Relaxed point defects in AgSY3 (Pnma)

Each is one defect in a periodic cell, named by the atoms that it adds and removes. Nearby atoms may have rearranged, and its site needn't be the most stable one. Unless it was free, the lattice is the bulk crystal's, which may come from another functional.

One Ag vacancy (Ag11S12Y36, net moment 1 μB), relaxed in r2SCAN:
59
Lattice="7.4867 0 -6.7185 0 -10.2422 0 -14.9734 -20.4843 -6.7185" pbc="T T T"
Y -6.108 -24.964 -12.312
Y -6.108 -21.126 -12.312
Y -9.845 -24.964 -11.191
Y -9.845 -21.125 -11.191
Y -7.758 -28.166 -11.125
Ag -4.539 -23.045 -10.453
S -7.47 -25.644 -10.059
S -0.012 -20.473 -10.065
S -7.47 -20.445 -10.059
S -0.012 -15.375 -10.065
Ag -10.39 -28.166 -9.673
Ag -2.936 -17.924 -9.719
Y -7.225 -23.045 -9.122
Y 0.237 -12.803 -9.099
Y -5.085 -19.843 -8.975
Y -5.085 -16.004 -8.975
Y 2.361 -16.018 -8.945
Y 2.361 -9.587 -8.945
Y -8.806 -19.789 -7.794
Y -8.806 -16.058 -7.794
Y -1.395 -16.028 -7.85
Y -1.395 -9.577 -7.85
Y -10.97 -23.045 -7.695
Y -3.492 -12.803 -7.684
Y 4.001 -12.803 -7.655
Ag -14.148 -28.166 -7.137
Ag 0.796 -7.682 -7.07
S -11.213 -25.602 -6.743
S -11.213 -20.488 -6.743
S -3.786 -20.471 -6.713
S -3.786 -15.377 -6.713
S 3.738 -10.24 -6.709
S 3.738 -5.123 -6.709
Ag -8.292 -23.045 -6.346
Ag -0.821 -12.803 -6.332
Ag 6.69 -2.561 -6.319
Y -11.453 -17.924 -5.778
Y -4.043 -17.924 -5.738
Y 3.491 -7.682 -5.738
Y 1.359 -10.885 -5.587
Y 1.359 -4.478 -5.587
Y -6.115 -21.181 -5.543
Y -6.115 -14.667 -5.543
Y -9.855 -21.12 -4.502
Y -9.855 -14.728 -4.502
Y -2.378 -14.723 -4.493
Y -2.378 -10.882 -4.493
Y -7.734 -17.924 -4.43
Y -0.279 -7.682 -4.314
Ag -4.536 -12.803 -3.69
Ag 2.937 -2.561 -3.745
S -0.007 -10.243 -3.353
S -0.007 -5.12 -3.353
Ag -2.948 -7.682 -2.985
Y 0.256 -2.561 -2.389
Y 2.382 -9.592 -2.244
Y 2.382 -5.771 -2.244
Y -1.374 -9.597 -1.119
Y -1.374 -5.767 -1.119
